Relaxed surfaces of AlLiS2 (P-4m2)

Miller indices refer to the conventional cell with roughly a = 3.7 Å, c = 5.7 Å. A slab's termination, or an adsorbate's site, needn't be the most stable one. Unless it was free, the lattice is the bulk crystal's, which may come from another functional.

A (001) slab with H2O added as an adsorbate (4 Al, 2 H, 4 Li, 1 O and 8 S atoms), relaxed in r2SCAN+rVV10 with the first 11 atoms held:
19
Lattice="5.2069 0 0 0 5.2069 0 0 0 25.4588" pbc="T T F"
Li 2.603 0 6.255
S 3.999 1.396 7.289
S 1.208 3.811 7.289
Al 0 0 8.623
Al 2.603 2.603 8.623
S 1.315 1.288 9.953
S 3.891 3.919 9.953
Li 2.603 0 11.501
Li 0 2.603 11.458
S 3.919 1.315 13.006
S 1.288 3.891 13.006
Al 2.593 2.606 14.333
Al 0.001 5.194 14.335
S 1.334 1.266 15.664
S 3.861 3.944 15.664
Li 4.9 2.302 16.93
H 2.821 1.257 17.381
H 3.886 0.218 17.455
O 3.698 1.114 17.787

A (001) slab (4 Al, 4 Li and 8 S atoms), relaxed in r2SCAN+rVV10 with the first 11 atoms held:
16
Lattice="5.2069 0 0 0 5.2069 0 0 0 25.4588" pbc="T T F"
Li 2.603 0 6.255
S 3.999 1.396 7.289
S 1.208 3.811 7.289
Al 0 0 8.623
Al 2.603 2.603 8.623
S 1.315 1.288 9.953
S 3.891 3.919 9.953
Li 2.603 0 11.501
Li 0 2.603 11.458
S 3.919 1.315 13.006
S 1.288 3.891 13.006
Al 0 0.002 14.335
Al 2.605 2.603 14.335
S 1.396 1.207 15.67
S 3.811 3.999 15.669
Li 0.031 2.634 16.7
